Relaxed structures from a DFT study of the fcc Rh(111) / 7 atomic planes of Ta-terminated rock-salt TaN(111) / fcc Cu(111) junction

They can include metastable forms and reference structures, such as a clean host or a free molecule. Learned potentials proposed many of the starting structures, and made any amorphous part.

The stack (Cu65N27Rh60Ta36), relaxed in r2SCAN under constraints:
188
Lattice="9.2132 0 0 -4.6066 7.9789 0 0 0 43" pbc="T T F"
Rh 3.071 0 6.5
Rh 7.678 0 6.5
Rh 0.768 1.33 6.5
Rh 5.374 1.33 6.5
Rh -1.536 2.66 6.5
Rh 3.071 2.66 6.5
Rh 0.768 3.989 6.5
Rh 5.374 3.989 6.5
Rh -1.536 5.319 6.5
Rh 3.071 5.319 6.5
Rh -3.839 6.649 6.5
Rh 0.768 6.649 6.5
Rh 1.536 0 8.707
Rh 6.142 0 8.707
Rh -0.768 1.33 8.707
Rh 3.839 1.33 8.707
Rh 1.536 2.66 8.707
Rh 6.142 2.66 8.707
Rh -0.768 3.989 8.707
Rh 3.839 3.989 8.707
Rh -3.071 5.319 8.707
Rh 1.536 5.319 8.707
Rh -0.768 6.649 8.707
Rh 3.839 6.649 8.707
Rh 0 0.001 10.886
Rh 2.308 1.333 10.885
Rh 6.905 1.334 10.886
Rh 0 2.654 10.885
Rh 4.606 2.66 10.885
Rh -2.298 3.993 10.884
Rh 2.298 3.994 10.886
Rh 0 5.32 10.885
Rh 4.607 5.313 10.885
Rh -2.309 6.654 10.886
Rh 2.309 6.652 10.885
Rh 0 7.973 10.884
Rh 7.677 0.028 13.094
Rh 0.798 1.311 13.092
Rh 5.348 1.31 13.089
Rh -1.534 2.655 13.106
Rh 3.07 2.688 13.094
Rh 0.741 3.97 13.089
Rh 5.404 3.971 13.09
Rh -1.536 5.347 13.092
Rh 3.074 5.315 13.107
Rh 0.798 6.63 13.089
Rh 5.349 6.63 13.091
Rh -1.534 7.975 13.107
Rh 3.766 1.359 15.344
Rh -0.843 4.019 15.347
Rh 3.897 4.029 15.349
Rh -0.709 6.688 15.345
Rh 3.764 6.679 15.348
Rh 6.135 0.004 15.446
Rh -0.708 1.372 15.352
Rh 6.144 2.579 15.356
Rh 1.54 5.236 15.356
Rh -3.069 7.898 15.364
Rh 1.533 2.661 15.455
Rh 6.135 5.319 15.451
Ta 1.494 6.268 17.544
Ta 1.504 0.943 17.566
Ta 4.646 0.888 17.573
Ta 7.619 0.862 17.555
Ta 0.046 3.548 17.566
Ta 3.019 3.528 17.566
Ta 6.109 3.603 17.559
Ta -1.585 6.177 17.553
Ta 4.648 6.2 17.576
N 3.084 0.024 18.692
N -1.511 2.692 18.696
N 3.078 5.385 18.704
N 4.559 2.652 18.915
N -0.049 5.315 18.903
N 4.554 7.976 18.903
N 1.498 2.618 19.015
N 6.114 5.293 19.014
N 1.513 7.946 19.014
Ta 6.241 1.838 20.079
Ta 1.62 4.492 20.052
Ta -2.998 7.165 20.076
Ta 3.011 1.612 20.238
Ta -0.173 1.789 20.226
Ta 4.419 4.469 20.193
Ta -0.16 7.118 20.2
Ta -1.599 4.283 20.253
Ta 3.039 6.982 20.282
N 0.12 3.593 21.335
N 4.716 0.922 21.365
N 4.789 6.158 21.41
N 1.342 0.846 21.516
N 7.497 0.833 21.541
N 2.931 3.435 21.511
N 5.933 3.488 21.501
N -1.656 6.126 21.482
N 1.306 6.14 21.508
Ta 3.049 0.028 22.642
Ta 3.047 5.361 22.574
Ta -1.539 2.704 22.68
Ta 4.408 7.791 22.707
Ta 4.446 2.484 22.807
Ta 1.313 2.61 22.825
Ta -0.205 5.146 22.801
Ta 6.143 5.198 22.844
Ta 1.327 7.924 22.829
N 4.435 4.35 23.94
N -3.16 7.082 23.927
N -0.179 1.641 24.035
N 6.166 1.78 23.973
N 1.471 4.425 23.975
N -0.218 6.909 24.043
N 2.864 6.984 24.016
N 2.817 1.708 24.062
N -1.656 4.263 24.24
Ta 4.464 0.815 25.144
Ta 4.441 6.13 25.231
Ta 1.377 0.76 25.342
Ta 7.545 0.756 25.316
Ta 2.939 3.498 25.317
Ta 5.891 3.459 25.325
Ta -1.785 6.123 25.324
Ta 1.383 6.15 25.335
Ta -0.065 3.444 25.363
Cu 3.062 0.24 27.397
Cu 4.531 2.27 27.415
Cu 4.21 4.664 27.442
Cu -3.472 6.762 27.447
Cu 3.185 6.977 27.437
Cu 0.951 7.883 27.415
Cu -0.002 1.019 27.532
Cu 6.957 1.999 27.476
Cu 1.987 2.476 27.48
Cu 1.765 4.885 27.534
Cu -0.496 5.897 27.498
Cu -2.53 4.499 27.558
Cu -0.315 3.471 27.832
Cu 6.861 0.263 29.513
Cu 4.366 0.818 29.526
Cu 3.573 3.262 29.507
Cu -1.978 6.911 29.515
Cu 1.835 1.317 29.579
Cu 6.056 2.76 29.581
Cu 5.403 5.165 29.594
Cu 2.959 5.707 29.588
Cu 0.568 6.36 29.595
Cu 4.674 7.545 29.583
Cu -0.662 2.034 29.71
Cu 1.174 3.831 29.695
Cu -1.303 4.557 29.72
Cu 5.765 1.232 31.607
Cu 3.286 1.836 31.603
Cu 5.029 3.687 31.633
Cu 1.885 6.772 31.637
Cu -0.609 7.368 31.61
Cu -3.088 7.954 31.636
Cu 8.243 0.593 31.661
Cu 0.814 2.428 31.675
Cu -1.698 3.074 31.678
Cu 2.588 4.298 31.654
Cu 0.115 4.928 31.678
Cu -2.404 5.539 31.666
Cu 4.342 6.137 31.655
Cu 2.92 0.407 33.688
Cu 0.44 1.021 33.688
Cu 7.172 1.635 33.688
Cu 4.692 2.248 33.688
Cu 2.211 2.862 33.688
Cu -0.269 3.476 33.688
Cu 6.464 4.09 33.688
Cu 3.983 4.703 33.688
Cu 1.503 5.317 33.688
Cu -0.978 5.931 33.688
Cu -3.458 6.545 33.688
Cu 3.275 7.158 33.688
Cu 0.794 7.772 33.688
Cu 6.818 0.202 35.737
Cu 4.338 0.816 35.737
Cu 1.857 1.43 35.737
Cu -0.623 2.044 35.737
Cu 6.109 2.657 35.737
Cu 3.629 3.271 35.737
Cu 1.148 3.885 35.737
Cu -1.332 4.499 35.737
Cu 5.401 5.113 35.737
Cu 2.92 5.726 35.737
Cu 0.44 6.34 35.737
Cu -2.041 6.954 35.737
Cu 4.692 7.568 35.737

The stack (Cu65N27Rh60Ta36), relaxed in r2SCAN under constraints:
188
Lattice="9.2132 0 0 -4.6066 7.9789 0 0 0 43" pbc="T T F"
Rh 3.071 0 6.5
Rh 7.678 0 6.5
Rh 0.768 1.33 6.5
Rh 5.374 1.33 6.5
Rh -1.536 2.66 6.5
Rh 3.071 2.66 6.5
Rh 0.768 3.989 6.5
Rh 5.374 3.989 6.5
Rh -1.536 5.319 6.5
Rh 3.071 5.319 6.5
Rh -3.839 6.649 6.5
Rh 0.768 6.649 6.5
Rh 1.536 0 8.707
Rh 6.142 0 8.707
Rh -0.768 1.33 8.707
Rh 3.839 1.33 8.707
Rh 1.536 2.66 8.707
Rh 6.142 2.66 8.707
Rh -0.768 3.989 8.707
Rh 3.839 3.989 8.707
Rh -3.071 5.319 8.707
Rh 1.536 5.319 8.707
Rh -0.768 6.649 8.707
Rh 3.839 6.649 8.707
Rh 0 0.001 10.884
Rh 2.309 1.333 10.883
Rh 6.905 1.334 10.885
Rh 0.001 2.655 10.883
Rh 4.607 2.661 10.884
Rh -2.297 3.993 10.884
Rh 2.299 3.995 10.884
Rh 0 5.321 10.885
Rh 4.607 5.314 10.885
Rh -2.308 6.654 10.885
Rh 2.309 6.653 10.885
Rh 0.001 7.973 10.885
Rh 7.679 0.03 13.092
Rh 0.8 1.313 13.086
Rh 5.35 1.312 13.088
Rh -1.533 2.656 13.104
Rh 3.072 2.69 13.088
Rh 0.744 3.973 13.089
Rh 5.408 3.972 13.088
Rh 3.073 5.319 13.106
Rh -1.535 5.351 13.091
Rh 0.799 6.633 13.095
Rh 5.348 6.63 13.089
Rh -1.53 7.977 13.107
Rh -0.705 1.372 15.342
Rh 3.772 1.361 15.336
Rh -0.841 4.022 15.34
Rh 3.905 4.033 15.342
Rh 3.77 6.681 15.348
Rh 6.151 2.581 15.358
Rh 1.537 2.662 15.434
Rh 1.542 5.241 15.361
Rh -3.072 5.326 15.445
Rh -0.702 6.694 15.362
Rh -3.065 7.901 15.351
Rh 6.145 0.003 15.456
Ta 1.5 0.957 17.542
Ta 0.055 3.542 17.544
Ta 3.024 3.52 17.542
Ta 4.655 0.897 17.561
Ta 7.634 0.886 17.568
Ta 6.108 3.608 17.552
Ta -1.587 6.188 17.567
Ta 4.65 6.205 17.569
Ta 1.524 6.262 17.578
N 3.076 0.037 18.664
N -1.536 2.741 18.698
N 3.102 5.321 18.717
N 9.193 0.003 18.896
N 4.581 2.675 18.916
N -0.046 5.318 18.884
N 1.539 2.648 19
N 6.14 5.296 19.015
N 1.552 7.94 18.994
Ta 6.255 1.81 20.078
Ta 1.599 4.526 20.101
Ta -0.121 7.144 20.131
Ta -2.962 7.166 20.09
Ta 3.07 1.608 20.224
Ta -0.159 1.84 20.156
Ta 4.488 4.516 20.242
Ta 3.073 6.937 20.233
Ta -1.55 4.322 20.269
N 1.356 0.89 21.42
N 2.973 3.423 21.405
N 0.198 3.519 21.427
N 5.961 3.455 21.407
N 7.632 0.815 21.523
N 4.756 0.888 21.455
N -1.546 6.193 21.49
N 1.397 6.24 21.522
N 4.767 6.349 21.464
Ta 3.141 5.3 22.543
Ta -1.54 2.779 22.621
Ta 3.034 0.088 22.653
Ta 6.132 5.211 22.688
Ta 1.585 2.549 22.811
Ta 4.487 2.624 22.784
Ta -0.093 5.16 22.767
Ta 0.001 0.036 22.865
Ta 6.09 0.026 22.899
N 1.596 4.442 23.913
N -0.1 7.009 23.938
N -0.132 1.871 24.02
N 6.172 1.881 24.013
N 4.577 4.404 24.034
N -3.047 6.974 23.97
N 3.036 6.985 23.957
N -1.662 4.409 24.121
N 3.118 1.735 24.177
Ta 1.493 0.852 25.142
Ta -0.002 3.602 25.244
Ta 4.655 0.807 25.271
Ta 7.674 0.807 25.255
Ta 3.003 3.562 25.323
Ta -1.536 6.222 25.336
Ta 1.499 6.18 25.256
Ta 4.525 6.184 25.284
Ta 6.063 3.514 25.43
Cu 2.719 0.031 27.376
Cu 0.172 0.298 27.386
Cu 4.192 2.115 27.447
Cu 1.709 2.333 27.368
Cu -0.815 2.542 27.421
Cu 1.403 4.717 27.434
Cu 2.883 6.799 27.425
Cu 0.332 7.073 27.443
Cu 6.401 1.092 27.497
Cu 3.921 4.571 27.514
Cu -1.037 4.978 27.536
Cu -3.32 6.003 27.458
Cu 6.19 3.565 27.886
Cu 4.041 0.34 29.497
Cu 1.54 0.887 29.49
Cu 8.234 1.404 29.546
Cu 3.245 2.819 29.544
Cu 0.775 3.325 29.488
Cu 4.42 6.982 29.495
Cu 2.611 5.227 29.565
Cu 0.175 5.781 29.574
Cu -2.232 6.429 29.558
Cu 1.865 7.626 29.56
Cu 5.742 2.101 29.69
Cu -1.589 3.918 29.722
Cu 5.107 4.631 29.701
Cu 7.936 0.054 31.605
Cu 5.441 0.666 31.64
Cu 2.96 1.306 31.579
Cu 0.484 1.91 31.58
Cu 2.236 3.76 31.606
Cu -0.192 4.379 31.648
Cu 4.012 5.615 31.641
Cu 1.553 6.215 31.632
Cu -0.913 6.844 31.61
Cu -3.406 7.443 31.581
Cu 7.223 2.501 31.658
Cu 4.713 3.147 31.651
Cu -2.686 5.005 31.657
Cu 0.126 0.485 33.662
Cu 6.859 1.099 33.662
Cu 4.378 1.712 33.662
Cu 1.898 2.326 33.662
Cu -0.582 2.94 33.662
Cu 6.15 3.554 33.662
Cu 3.67 4.167 33.662
Cu 1.189 4.781 33.662
Cu -1.291 5.395 33.662
Cu 5.442 6.009 33.662
Cu 2.961 6.623 33.662
Cu 0.481 7.236 33.662
Cu -2 7.85 33.662
Cu 4.024 0.28 35.711
Cu 1.544 0.894 35.711
Cu 8.276 1.508 35.711
Cu 5.796 2.122 35.711
Cu 3.315 2.735 35.711
Cu 0.835 3.349 35.711
Cu -1.646 3.963 35.711
Cu 5.087 4.577 35.711
Cu 2.607 5.19 35.711
Cu 0.126 5.804 35.711
Cu -2.354 6.418 35.711
Cu 4.378 7.032 35.711
Cu 1.898 7.645 35.711

The stack (Cu65N27Rh60Ta36), relaxed in r2SCAN under constraints:
188
Lattice="9.2132 0 0 -4.6066 7.9789 0 0 0 43" pbc="T T F"
Rh 3.071 0 6.5
Rh 7.678 0 6.5
Rh 0.768 1.33 6.5
Rh 5.374 1.33 6.5
Rh -1.536 2.66 6.5
Rh 3.071 2.66 6.5
Rh 0.768 3.989 6.5
Rh 5.374 3.989 6.5
Rh -1.536 5.319 6.5
Rh 3.071 5.319 6.5
Rh -3.839 6.649 6.5
Rh 0.768 6.649 6.5
Rh 1.536 0 8.707
Rh 6.142 0 8.707
Rh -0.768 1.33 8.707
Rh 3.839 1.33 8.707
Rh 1.536 2.66 8.707
Rh 6.142 2.66 8.707
Rh -0.768 3.989 8.707
Rh 3.839 3.989 8.707
Rh -3.071 5.319 8.707
Rh 1.536 5.319 8.707
Rh -0.768 6.649 8.707
Rh 3.839 6.649 8.707
Rh 0.001 0.001 10.884
Rh 4.605 0.006 10.885
Rh 2.297 1.328 10.885
Rh 6.914 1.326 10.885
Rh -0.001 2.666 10.887
Rh 4.606 2.66 10.884
Rh 2.308 3.987 10.885
Rh 6.905 3.988 10.886
Rh -0.001 5.321 10.889
Rh 4.606 5.326 10.885
Rh -2.299 6.648 10.886
Rh 2.298 6.646 10.887
Rh 3.069 0 13.099
Rh 0.74 1.347 13.102
Rh 5.404 1.345 13.094
Rh 3.07 2.627 13.091
Rh 7.678 2.657 13.099
Rh 0.798 4.004 13.092
Rh 5.347 4.004 13.094
Rh -1.536 5.283 13.096
Rh 3.073 5.319 13.106
Rh -3.808 6.663 13.095
Rh 0.741 6.665 13.099
Rh 3.072 7.944 13.089
Rh 3.899 1.289 15.345
Rh 8.384 1.301 15.348
Rh 6.15 2.725 15.349
Rh 3.773 3.958 15.343
Rh 6.141 0.018 15.449
Rh 1.547 0.084 15.368
Rh -0.704 3.949 15.355
Rh 1.545 5.401 15.359
Rh -0.843 6.613 15.355
Rh 3.905 6.606 15.356
Rh 1.536 2.666 15.462
Rh 6.139 5.306 15.451
Ta 0.046 7.172 17.54
Ta 0.022 1.819 17.577
Ta 3.048 1.826 17.57
Ta 6.127 1.763 17.599
Ta -1.615 4.411 17.557
Ta 1.545 4.378 17.574
Ta 4.643 4.416 17.579
Ta -3.098 7.009 17.559
Ta 3.036 7.152 17.562
N -0.042 5.37 18.634
N 0.054 0.036 18.809
N 3.073 5.393 18.759
N -1.604 7.964 18.765
N 4.604 2.618 18.938
N 7.687 2.632 18.931
N 1.511 2.547 19.019
N 6.137 5.324 19.006
N 1.564 7.975 19.006
Ta 3.028 3.636 20.054
Ta 0.006 3.696 20.091
Ta 4.493 0.695 20.187
Ta 1.446 6.098 20.153
Ta -1.431 6.209 20.158
Ta 4.54 6.303 20.158
Ta 1.577 0.791 20.3
Ta 7.816 0.774 20.265
Ta 6.144 3.539 20.3
N 6.112 1.678 21.3
N 0.032 1.93 21.392
N 3.162 1.896 21.407
N 4.501 4.472 21.384
N -1.432 4.392 21.53
N -3.064 6.832 21.508
N 2.96 6.926 21.541
N 1.571 4.338 21.564
N 0.084 7.005 21.64
Ta 3 0.003 22.625
Ta 4.599 7.966 22.635
Ta 4.735 2.676 22.723
Ta 6.127 5.072 22.732
Ta 6.244 0.121 22.776
Ta 1.579 2.46 22.765
Ta 7.625 2.519 22.774
Ta 0.092 5.196 22.925
Ta 3.131 5.187 22.882
N -1.536 6.15 23.931
N 4.587 0.822 23.959
N 4.695 6.24 23.981
N 1.611 6.262 23.991
N 1.522 0.761 24.08
N -0.014 3.331 24.07
N 3.087 3.345 24.057
N 7.827 0.804 24.152
N 6.25 3.381 24.209
Ta 4.641 4.363 25.192
Ta 3.134 1.64 25.343
Ta 6.172 1.582 25.344
Ta -1.488 4.407 25.344
Ta 1.538 4.393 25.256
Ta -2.961 6.982 25.339
Ta 0.031 6.993 25.282
Ta 3.117 6.955 25.345
Ta 0.099 1.69 25.479
Cu 4.478 2.857 27.404
Cu 5.985 4.883 27.437
Cu 3.448 5.183 27.423
Cu 4.772 0.467 27.477
Cu 7.03 2.658 27.488
Cu 2.013 3.093 27.455
Cu -0.181 4.109 27.548
Cu 1.233 6.113 27.458
Cu -1.324 6.364 27.476
Cu 4.898 7.168 27.51
Cu 7.229 0.208 27.57
Cu 2.258 0.629 27.564
Cu 0.013 1.634 27.938
Cu 5.395 1.877 29.532
Cu 4.625 4.315 29.536
Cu 2.127 4.866 29.533
Cu -2.853 6.199 29.542
Cu 2.921 2.389 29.58
Cu -2.062 3.805 29.604
Cu -0.297 5.559 29.607
Cu 3.799 6.755 29.608
Cu 1.394 7.399 29.61
Cu -1.043 7.957 29.611
Cu 0.432 3.103 29.743
Cu 1.07 0.567 29.755
Cu 7.763 1.285 29.757
Cu 3.935 1.452 31.649
Cu 5.686 3.3 31.627
Cu 3.211 3.905 31.624
Cu 4.972 5.746 31.629
Cu 8.857 0.206 31.706
Cu 6.366 0.832 31.691
Cu 1.461 2.061 31.701
Cu -1.052 2.705 31.705
Cu 0.732 4.544 31.687
Cu -1.761 5.157 31.656
Cu 2.479 6.345 31.657
Cu 0.016 6.975 31.678
Cu -2.443 7.572 31.693
Cu 4.985 0.435 33.71
Cu 2.504 1.048 33.71
Cu 0.024 1.662 33.71
Cu 6.756 2.276 33.71
Cu 4.276 2.89 33.71
Cu 1.796 3.503 33.71
Cu -0.685 4.117 33.71
Cu 6.048 4.731 33.71
Cu 3.567 5.345 33.71
Cu 1.087 5.958 33.71
Cu -1.394 6.572 33.71
Cu -3.874 7.186 33.71
Cu 2.859 7.8 33.71
Cu 3.567 0.025 35.759
Cu 1.087 0.639 35.759
Cu 7.82 1.253 35.759
Cu 5.339 1.867 35.759
Cu 2.859 2.48 35.759
Cu 0.378 3.094 35.759
Cu -2.102 3.708 35.759
Cu 4.63 4.322 35.759
Cu 2.15 4.935 35.759
Cu -0.331 5.549 35.759
Cu -2.811 6.163 35.759
Cu 3.922 6.777 35.759
Cu 1.441 7.391 35.759

The stack (Cu64N27Rh60Ta36), relaxed in r2SCAN under constraints:
187
Lattice="9.2132 0 0 -4.6066 7.9789 0 0 0 43" pbc="T T F"
Rh 3.071 0 6.5
Rh 7.678 0 6.5
Rh 0.768 1.33 6.5
Rh 5.374 1.33 6.5
Rh -1.536 2.66 6.5
Rh 3.071 2.66 6.5
Rh 0.768 3.989 6.5
Rh 5.374 3.989 6.5
Rh -1.536 5.319 6.5
Rh 3.071 5.319 6.5
Rh -3.839 6.649 6.5
Rh 0.768 6.649 6.5
Rh 1.536 0 8.707
Rh 6.142 0 8.707
Rh -0.768 1.33 8.707
Rh 3.839 1.33 8.707
Rh 1.536 2.66 8.707
Rh 6.142 2.66 8.707
Rh -0.768 3.989 8.707
Rh 3.839 3.989 8.707
Rh -3.071 5.319 8.707
Rh 1.536 5.319 8.707
Rh -0.768 6.649 8.707
Rh 3.839 6.649 8.707
Rh 0.006 0 10.885
Rh 2.305 1.336 10.884
Rh 6.912 1.331 10.883
Rh -0.004 2.659 10.885
Rh 4.613 2.657 10.884
Rh -2.303 3.997 10.885
Rh 2.305 3.991 10.883
Rh 0.006 5.317 10.883
Rh 4.603 5.319 10.883
Rh -2.301 6.651 10.887
Rh 2.305 6.657 10.885
Rh -0.002 7.976 10.884
Rh 3.047 0.018 13.095
Rh 7.714 0.015 13.095
Rh 0.771 1.331 13.096
Rh 5.377 1.296 13.088
Rh 3.102 2.676 13.093
Rh 7.651 2.676 13.09
Rh 0.771 3.957 13.094
Rh 5.377 3.989 13.098
Rh -1.5 5.333 13.094
Rh 3.047 5.334 13.092
Rh 0.771 6.649 13.096
Rh 5.377 6.615 13.09
Rh 1.594 2.622 15.339
Rh 6.08 2.628 15.344
Rh 3.853 4.059 15.349
Rh -3 5.275 15.334
Rh 1.472 5.29 15.346
Rh 3.835 1.342 15.443
Rh -0.755 1.403 15.354
Rh -0.756 6.731 15.36
Rh -3.136 7.943 15.356
Rh 1.61 7.929 15.35
Rh -0.75 3.985 15.456
Rh 3.851 6.64 15.455
Ta 2.351 0.509 17.548
Ta 5.344 0.515 17.532
Ta 8.5 0.392 17.562
Ta 0.775 3.114 17.596
Ta 3.84 3.065 17.588
Ta 6.976 3.103 17.555
Ta -0.714 5.688 17.56
Ta 2.384 5.729 17.571
Ta 5.342 5.766 17.558
N -2.244 6.656 18.665
N 0.817 6.719 18.728
N 6.948 1.259 18.758
N 0.772 1.308 18.927
N 2.285 3.983 18.917
N 5.452 3.953 18.855
N 3.838 1.314 19.015
N -0.804 3.954 19.008
N 3.801 6.715 18.992
Ta 3.911 4.88 20.064
Ta 0.687 5.027 20.115
Ta -3.692 7.409 20.138
Ta -0.905 2.124 20.231
Ta 5.528 2.131 20.16
Ta -2.329 5.027 20.209
Ta -0.763 7.422 20.152
Ta 2.221 7.546 20.249
Ta 2.279 2.261 20.311
N 8.575 0.32 21.373
N 3.966 3.111 21.363
N 0.653 3.177 21.366
N 2.339 5.638 21.413
N 2.294 0.465 21.463
N 5.18 0.515 21.525
N 6.853 3.234 21.499
N -0.716 5.666 21.621
N 5.216 5.705 21.56
Ta -2.354 6.621 22.595
Ta 6.937 1.309 22.676
Ta 2.293 3.84 22.68
Ta 0.885 6.719 22.723
Ta 0.671 1.39 22.778
Ta 3.702 1.434 22.79
Ta 3.655 6.729 22.785
Ta -0.756 3.81 22.851
Ta 5.276 3.93 22.854
N -2.329 4.889 23.929
N 0.767 4.883 23.931
N -0.822 7.527 23.909
N 5.417 2.067 24.008
N 3.742 4.954 24.001
N -3.934 7.554 24.049
N -0.848 1.973 24.231
N 2.122 2.173 24.168
N 2.35 7.623 24.203
Ta 3.791 3.084 25.13
Ta -0.833 5.758 25.238
Ta 2.28 0.378 25.312
Ta 5.286 0.358 25.305
Ta 0.636 3.128 25.305
Ta 6.826 3.118 25.263
Ta 2.219 5.727 25.309
Ta 5.385 5.756 25.286
Ta 8.378 0.404 25.728
Cu 2.588 3.935 27.346
Cu 6.202 1.411 27.435
Cu 3.604 1.625 27.355
Cu 1.1 1.784 27.43
Cu 5.127 3.653 27.357
Cu 0.372 4.89 27.417
Cu -2.175 5.115 27.403
Cu 4.011 5.981 27.433
Cu -0.69 7.214 27.419
Cu -1.067 2.868 27.471
Cu 1.777 6.985 27.49
Cu -3.211 7.339 27.474
Cu 4.596 0.65 29.433
Cu 3.785 3.079 29.447
Cu 1.275 3.597 29.438
Cu 5.49 4.995 29.432
Cu 7.004 0.088 29.532
Cu 2.102 1.132 29.491
Cu -0.421 1.796 29.521
Cu 6.313 2.6 29.501
Cu -1.131 4.324 29.511
Cu 2.937 5.508 29.5
Cu 0.56 6.181 29.518
Cu -1.893 6.715 29.513
Cu 4.768 7.365 29.521
Cu 3.123 0.209 31.535
Cu 0.619 0.82 31.545
Cu 4.861 2.067 31.514
Cu 2.38 2.657 31.513
Cu -0.11 3.275 31.541
Cu 6.613 3.937 31.538
Cu 4.134 4.511 31.513
Cu 1.638 5.093 31.54
Cu -3.3 6.36 31.539
Cu 3.419 6.954 31.548
Cu 0.964 7.58 31.543
Cu 7.335 1.464 31.55
Cu -0.816 5.738 31.563
Cu 8.412 0.417 33.575
Cu 5.931 1.031 33.575
Cu 3.451 1.645 33.575
Cu 0.97 2.258 33.575
Cu -1.51 2.872 33.575
Cu 5.223 3.486 33.575
Cu 2.742 4.1 33.575
Cu 0.262 4.713 33.575
Cu -2.219 5.327 33.575
Cu 4.514 5.941 33.575
Cu 2.033 6.555 33.575
Cu -0.447 7.168 33.575
Cu -2.927 7.782 33.575
Cu 6.994 0.008 35.624
Cu 4.514 0.622 35.624
Cu 2.033 1.235 35.624
Cu -0.447 1.849 35.624
Cu 6.286 2.463 35.624
Cu 3.805 3.077 35.624
Cu 1.325 3.69 35.624
Cu -1.156 4.304 35.624
Cu 5.577 4.918 35.624
Cu 3.097 5.532 35.624
Cu 0.616 6.146 35.624
Cu -1.864 6.759 35.624
Cu 4.868 7.373 35.624
